Relaxed crystal structures

TmNb2Fe9 (R-3m), relaxed in r2SCAN:
{"group": "R-3m", "cell": {"a": 4.93, "c": 23.701}, "sites": [["Tm", "3a", 0, 0, 0], ["Nb", "6c", 0, 0, 0.1438], ["Fe", "3b", 0, 0, 0.5], ["Fe", "6c", 0, 0, 0.3331], ["Fe", "18h", 0.1655, 0.8345, 0.248]]}
